Relaxed structures from a DFT study of an ordered alloy with Sb on 1 of 8 As sites in GaAs (F-43m); neutral Ga8As7Sb cell of symmetry F-43m, in shear on (111) along [11-2]

They can include metastable forms, forms that only their symmetry keeps from distorting, and reference structures, such as a clean host or a free molecule. Many lattices were held, and may come from another functional.

The crystal with its guest (Ga8As7Sb), relaxed in RPBE with its shear strain held at 35% and its other strains free:
{"group": "Cm", "cell": {"a": 13.462, "b": 8.638, "c": 9.439, "beta": 134.39}, "sites": [["As", "2a", 0.2498, 0, 0.8689], ["As", "2a", 0.2499, 0.5, 0.8842], ["As", "2a", 0.2499, 0.5, 0.3619], ["As", "4b", 0.0034, 0.2513, 0.3719], ["As", "4b", 0.4966, 0.2514, 0.8652], ["Ga", "2a", 0.0041, 0, 0.5078], ["Ga", "2a", 0.0187, 0.5, 0.5227], ["Ga", "2a", 0.4815, 0.5, 0.9859], ["Ga", "2a", 0.4958, 0, 0.9994], ["Ga", "4b", 0.2499, 0.2431, 0.013], ["Ga", "4b", 0.2503, 0.2593, 0.5061], ["Sb", "2a", 0.2499, 0, 0.3569]]}

The crystal with its guest (Ga8As7Sb), relaxed in RPBE with its shear strain held at 29.75% and its other strains free:
{"group": "Cm", "cell": {"a": 13.565, "b": 8.602, "c": 9.43, "beta": 133.81}, "sites": [["As", "2a", 0.3698, 0.5, 0.6197], ["As", "2a", 0.3793, 0, 0.6294], ["As", "2a", 0.3841, 0, 0.1343], ["As", "4b", 0.1295, 0.2488, 0.1269], ["As", "4b", 0.1297, 0.2489, 0.6325], ["Ga", "2a", 0.4975, 0, 0.5004], ["Ga", "2a", 0.4975, 0, 0.9946], ["Ga", "2a", 0.4977, 0.5, 0.983], ["Ga", "2a", 0.4982, 0.5, 0.5125], ["Ga", "4b", 0.2415, 0.2453, 0.4914], ["Ga", "4b", 0.2443, 0.2406, 0.9942], ["Sb", "2a", 0.3861, 0.5, 0.1363]]}
